Relaxed surfaces of ZrMoWO8 (P21)

Miller indices refer to the conventional cell with roughly a = 5.4 Å, b = 5.4 Å, c = 9.4 Å, beta = 91.0°. A slab's termination, or an adsorbate's site, needn't be the most stable one. Unless it was free, the lattice is the bulk crystal's, which may come from another functional.

A (001) slab (4 Mo, 32 O, 4 W and 4 Zr atoms), relaxed in r2SCAN+rVV10:
44
Lattice="5.4409 0 0 0 5.4417 0 0 0 33.3563" pbc="T T F"
O 1.175 2.907 7.494
O 4.093 5.426 7.509
Mo 3.88 0.201 9.147
O 2.636 1.449 9.214
W 1.139 2.941 9.185
O 5.333 4.174 9.509
O 5.38 1.43 9.653
O 2.639 4.148 9.655
O 1.43 2.647 11.335
O 3.945 0.133 11.353
Zr 0.003 1.351 11.936
Zr 2.724 4.091 11.937
O 4.143 2.787 12.54
O 1.23 5.314 12.518
O 5.365 1.3 14.21
O 2.654 4.005 14.214
O 2.621 1.258 14.392
O 5.348 4.001 14.61
W 3.859 2.503 14.684
Mo 1.149 5.237 14.716
O 3.931 2.558 16.377
O 1.341 5.424 16.365
O 1.21 2.702 16.979
O 4.061 5.278 16.991
Mo 3.87 0.024 18.64
O 2.628 1.26 18.746
W 1.138 2.757 18.673
O 5.342 4.002 18.965
O 5.375 1.255 19.143
O 2.645 3.96 19.146
O 1.423 2.473 20.817
O 3.951 5.388 20.839
Zr 0.003 1.169 21.42
Zr 2.724 3.909 21.42
O 4.151 2.613 22.021
O 1.225 5.127 22.003
O 5.359 1.112 23.701
O 2.66 3.83 23.703
O 2.612 1.086 23.848
O 5.357 3.811 24.142
W 3.86 2.32 24.172
Mo 1.16 5.059 24.21
O 1.373 5.276 25.848
O 3.895 2.353 25.862

A (001) slab (6 Mo, 48 O, 6 W and 6 Zr atoms), relaxed in r2SCAN+rVV10 with the first 26 atoms held:
66
Lattice="5.4409 0 0 0 5.4417 0 0 0 42.8206" pbc="T T F"
O 3.955 2.581 16.392
O 1.315 5.402 16.38
O 1.235 2.679 16.964
O 4.036 5.3 16.977
Mo 3.87 0.023 18.63
W 1.142 2.754 18.656
O 2.627 1.258 18.771
O 5.345 4.006 18.917
O 5.372 1.259 19.13
O 2.646 3.959 19.135
O 1.392 2.504 20.808
O 3.983 5.355 20.826
Zr 0.003 1.171 21.41
Zr 2.724 3.908 21.411
O 4.112 2.575 22.013
O 1.263 5.166 21.994
O 5.366 1.12 23.686
O 2.652 3.82 23.69
O 2.624 1.073 23.903
O 5.347 3.821 24.05
W 3.862 2.325 24.164
Mo 1.149 5.056 24.19
O 1.315 5.221 25.844
O 3.955 2.4 25.856
O 1.235 2.498 26.429
O 4.036 5.119 26.441
O 1.182 2.9 7.504
O 4.085 5.432 7.52
Mo 3.879 0.2 9.16
O 2.635 1.448 9.237
W 1.14 2.939 9.195
O 5.334 4.175 9.509
O 5.379 1.43 9.665
O 2.639 4.147 9.667
O 1.422 2.655 11.348
O 3.955 0.122 11.364
Zr 0.003 1.351 11.949
Zr 2.724 4.089 11.949
O 1.243 5.326 12.529
O 4.131 2.774 12.552
O 5.367 1.3 14.222
O 2.653 4.002 14.226
O 2.624 1.254 14.431
O 5.347 4 14.597
W 3.861 2.506 14.699
Mo 1.146 5.236 14.727
W 1.14 2.573 28.121
Mo 3.867 5.285 28.094
O 2.627 1.079 28.223
O 5.345 3.825 28.39
O 5.374 1.077 28.594
O 2.646 3.778 28.598
O 1.411 2.305 30.268
O 3.963 5.195 30.291
Zr 0.003 0.989 30.872
Zr 2.724 3.728 30.872
O 4.142 2.424 31.472
O 1.235 4.957 31.457
O 5.36 0.932 33.153
O 2.659 3.648 33.156
O 2.613 0.904 33.312
W 3.86 2.14 33.626
O 5.356 3.631 33.584
Mo 1.159 4.879 33.661
O 3.903 2.179 35.316
O 1.365 5.089 35.3
